Relaxed surfaces of NiP (Pbca)

Miller indices refer to the conventional cell with roughly a = 6.0 Å, b = 4.8 Å, c = 6.8 Å. A slab's termination, or an adsorbate's site, needn't be the most stable one. Unless it was free, the lattice is the bulk crystal's, which may come from another functional.

A (100) slab (16 Ni and 16 P atoms), relaxed in RPBE:
32
Lattice="4.9314 0 0 0 6.9653 0 0 0 25.4614" pbc="T T F"
P 3.796 0.287 7.308
P 3.601 3.77 7.308
Ni 4.926 2.099 7.96
Ni 2.471 5.582 7.96
P 1.945 2.98 8.478
P 0.52 6.463 8.478
Ni 2.331 0.84 9.138
Ni 0.135 4.323 9.138
Ni 4.813 0.886 10.122
Ni 2.584 4.368 10.122
P 4.111 2.91 10.869
P 3.286 6.392 10.869
P 1.637 0.944 11.516
P 0.828 4.426 11.516
Ni 2.389 2.963 12.363
Ni 0.076 6.446 12.363
Ni 4.855 2.963 13.098
Ni 2.542 6.446 13.098
P 4.103 0.944 13.946
P 3.294 4.426 13.946
P 1.646 2.91 14.593
P 0.82 6.392 14.593
Ni 2.347 0.886 15.339
Ni 0.119 4.368 15.339
Ni 4.796 0.84 16.324
Ni 2.601 4.323 16.324
P 4.411 2.98 16.984
P 2.986 6.463 16.984
Ni 2.46 2.099 17.501
Ni 0.005 5.582 17.501
P 1.33 0.287 18.154
P 1.136 3.77 18.154

A (100) slab with H added as an adsorbate (1 H, 32 Ni and 32 P atoms), relaxed in RPBE with the first 32 atoms held:
65
Lattice="4.9314 6.9653 0 -4.9314 6.9653 0 0 0 25.4614" pbc="T T F"
P -1.33 3.77 6.058
P -1.136 7.253 6.058
P 3.796 7.253 6.058
P -1.33 10.735 6.058
Ni -0.005 2.099 6.71
Ni -2.46 5.582 6.71
Ni 2.471 5.582 6.71
Ni -0.005 9.064 6.71
P 1.945 2.98 7.228
P -4.411 6.463 7.228
P 0.52 6.463 7.228
P 1.945 9.945 7.228
Ni 0.135 4.323 7.888
Ni -2.601 7.805 7.888
Ni 2.331 7.805 7.888
Ni 0.135 11.288 7.888
Ni -0.119 0.886 8.872
Ni -2.347 4.368 8.872
Ni 2.584 4.368 8.872
Ni -0.119 7.851 8.872
P -0.82 2.91 9.619
P -1.646 6.392 9.619
P 3.286 6.392 9.619
P -0.82 9.875 9.619
P 0.828 4.426 10.266
P -3.294 7.909 10.266
P 1.637 7.909 10.266
P 0.828 11.392 10.266
Ni 0.076 6.446 11.113
Ni -2.542 9.928 11.113
Ni 2.389 9.928 11.113
Ni 0.076 13.411 11.113
Ni -2.377 6.507 11.843
Ni -0.068 3.009 11.851
Ni 2.517 6.47 11.856
Ni -0.073 10.011 11.904
P 4.017 7.994 12.502
P -1.646 4.503 12.612
P -0.789 7.963 12.656
P -1.627 11.463 12.67
P -4.095 6.539 13.33
P 1.664 2.938 13.444
P 0.833 6.473 13.391
P 1.634 10.03 13.394
Ni 0.065 4.407 14.025
Ni -2.477 7.818 14.094
Ni 2.424 7.961 14.107
Ni 0.081 11.554 14.164
Ni -0.021 1.639 14.477
Ni -2.282 4.965 14.924
Ni 2.57 4.646 14.958
Ni -0.116 8.248 14.962
P 3.483 6.663 15.619
P -0.92 3.284 15.757
Ni 0.561 6.024 15.802
Ni -4.143 6.506 15.781
Ni 1.804 9.726 15.757
P -0.675 10.253 15.857
P -1.575 6.828 15.993
Ni -2.682 9.312 16.008
P 1.819 7.672 16.631
P 0.944 4.015 16.695
P 0.858 11.463 16.816
P -2.995 7.613 17.407
H 0.9 4.205 18.116

A (100) slab with H added as an adsorbate (1 H, 32 Ni and 32 P atoms), relaxed in RPBE with the first 32 atoms held:
65
Lattice="4.9314 6.9653 0 -4.9314 6.9653 0 0 0 25.4614" pbc="T T F"
P -1.33 3.77 6.058
P -1.136 7.253 6.058
P 3.796 7.253 6.058
P -1.33 10.735 6.058
Ni -0.005 2.099 6.71
Ni -2.46 5.582 6.71
Ni 2.471 5.582 6.71
Ni -0.005 9.064 6.71
P 1.945 2.98 7.228
P -4.411 6.463 7.228
P 0.52 6.463 7.228
P 1.945 9.945 7.228
Ni 0.135 4.323 7.888
Ni -2.601 7.805 7.888
Ni 2.331 7.805 7.888
Ni 0.135 11.288 7.888
Ni -0.119 0.886 8.872
Ni -2.347 4.368 8.872
Ni 2.584 4.368 8.872
Ni -0.119 7.851 8.872
P -0.82 2.91 9.619
P -1.646 6.392 9.619
P 3.286 6.392 9.619
P -0.82 9.875 9.619
P 0.828 4.426 10.266
P -3.294 7.909 10.266
P 1.637 7.909 10.266
P 0.828 11.392 10.266
Ni 0.076 6.446 11.113
Ni -2.542 9.928 11.113
Ni 2.389 9.928 11.113
Ni 0.076 13.411 11.113
Ni -2.392 6.489 11.84
Ni -0.087 10.004 11.849
Ni -0.047 2.995 11.854
Ni 2.528 6.532 11.91
P -1.551 4.512 12.5
P -0.811 7.993 12.592
P 4.099 7.985 12.653
P -1.688 11.453 12.669
P 1.629 10.039 13.333
P 1.628 3.012 13.416
P -4.126 6.42 13.405
P 0.829 6.558 13.43
Ni -2.539 7.914 13.969
Ni 0.021 4.473 14.11
Ni 0.002 11.334 14.1
Ni 2.411 8.079 14.161
Ni -2.46 5.128 14.471
Ni -0.036 1.096 14.922
Ni -0.189 8.369 14.928
Ni 2.533 4.749 15.019
P -0.98 3.101 15.598
P 3.232 6.727 15.803
P -1.71 6.796 15.766
Ni 1.688 9.983 15.761
Ni 0.475 6.134 15.9
Ni -2.888 9.418 15.864
P -0.824 10.308 15.981
Ni 0.306 12.764 16.084
P 0.702 4.057 16.639
P 1.627 7.915 16.658
H -0.782 6.289 16.949
P -3.468 7.533 16.882
P 0.565 11.03 17.448

A (100) slab (32 Ni and 32 P atoms), relaxed in RPBE with the first 32 atoms held:
64
Lattice="4.9314 6.9653 0 -4.9314 6.9653 0 0 0 25.4614" pbc="T T F"
P -1.33 3.77 6.058
P -1.136 7.253 6.058
P 3.796 7.253 6.058
P -1.33 10.735 6.058
Ni -0.005 2.099 6.71
Ni -2.46 5.582 6.71
Ni 2.471 5.582 6.71
Ni -0.005 9.064 6.71
P 1.945 2.98 7.228
P -4.411 6.463 7.228
P 0.52 6.463 7.228
P 1.945 9.945 7.228
Ni 0.135 4.323 7.888
Ni -2.601 7.805 7.888
Ni 2.331 7.805 7.888
Ni 0.135 11.288 7.888
Ni -0.119 0.886 8.872
Ni -2.347 4.368 8.872
Ni 2.584 4.368 8.872
Ni -0.119 7.851 8.872
P -0.82 2.91 9.619
P -1.646 6.392 9.619
P 3.286 6.392 9.619
P -0.82 9.875 9.619
P 0.828 4.426 10.266
P -3.294 7.909 10.266
P 1.637 7.909 10.266
P 0.828 11.392 10.266
Ni 0.076 6.446 11.113
Ni -2.542 9.928 11.113
Ni 2.389 9.928 11.113
Ni 0.076 13.411 11.113
Ni -0.062 3.017 11.862
Ni -2.383 6.508 11.851
Ni 2.517 6.485 11.864
Ni -0.078 10.002 11.886
P 4.024 8 12.512
P -1.62 4.515 12.597
P -1.621 11.467 12.631
P -0.803 7.969 12.661
P -4.108 6.514 13.344
P 1.653 2.924 13.422
P 0.837 6.485 13.409
P 1.626 10.035 13.369
Ni 0.062 4.403 14.077
Ni -2.495 7.818 14.117
Ni 2.416 7.994 14.1
Ni 0.056 11.502 14.149
Ni -0.046 1.628 14.514
Ni 2.534 4.681 14.83
Ni -2.335 5.01 14.793
Ni -0.12 8.281 14.941
P 3.375 6.666 15.649
P -0.995 3.295 15.727
Ni 1.761 9.782 15.723
Ni 0.595 6.067 15.821
Ni -4.255 6.442 15.762
P -0.833 10.243 15.835
P -1.546 6.788 15.933
Ni -2.904 9.398 15.953
P 1.775 7.762 16.662
P 0.765 4.082 16.761
P 0.71 11.424 16.805
P -3.045 7.616 17.257

A (100) slab with S added as an adsorbate (32 Ni, 32 P and 1 S atoms), relaxed in RPBE with the first 32 atoms held:
65
Lattice="4.9314 6.9653 0 -4.9314 6.9653 0 0 0 25.4614" pbc="T T F"
P -1.33 3.77 6.058
P -1.136 7.253 6.058
P 3.796 7.253 6.058
P -1.33 10.735 6.058
Ni -0.005 2.099 6.71
Ni -2.46 5.582 6.71
Ni 2.471 5.582 6.71
Ni -0.005 9.064 6.71
P 1.945 2.98 7.228
P -4.411 6.463 7.228
P 0.52 6.463 7.228
P 1.945 9.945 7.228
Ni 0.135 4.323 7.888
Ni -2.601 7.805 7.888
Ni 2.331 7.805 7.888
Ni 0.135 11.288 7.888
Ni -0.119 0.886 8.872
Ni -2.347 4.368 8.872
Ni 2.584 4.368 8.872
Ni -0.119 7.851 8.872
P -0.82 2.91 9.619
P -1.646 6.392 9.619
P 3.286 6.392 9.619
P -0.82 9.875 9.619
P 0.828 4.426 10.266
P -3.294 7.909 10.266
P 1.637 7.909 10.266
P 0.828 11.392 10.266
Ni 0.076 6.446 11.113
Ni -2.542 9.928 11.113
Ni 2.389 9.928 11.113
Ni 0.076 13.411 11.113
Ni -0.076 2.973 11.835
Ni 2.544 6.394 11.827
Ni -2.377 6.466 11.854
Ni -0.083 9.912 11.866
P 4.086 7.917 12.606
P -1.6 4.456 12.682
P -1.631 11.358 12.741
P -0.858 7.929 12.762
P -4.075 6.308 13.31
P 0.817 6.342 13.302
P 1.637 9.884 13.347
P 1.625 2.888 13.357
Ni 2.333 7.841 14.01
Ni 0.121 4.356 14.181
Ni -2.622 7.848 14.184
Ni 0.13 11.305 14.172
Ni -0.205 0.701 14.834
Ni -2.304 4.476 14.95
Ni -0.129 7.675 15.017
Ni 2.609 4.229 15.061
P -0.83 2.748 15.536
P 2.917 6.371 15.567
P -1.78 6.431 15.797
Ni 1.649 9.418 15.755
P -0.433 10.253 16.163
Ni -0.102 12.598 16.319
P -3.61 7.4 16.508
Ni -2.303 9.145 16.494
P 0.944 3.603 16.609
P 1.459 7.467 16.722
Ni -0.007 5.875 16.919
P 1.429 11.203 17.085
S 0.524 4.443 18.454
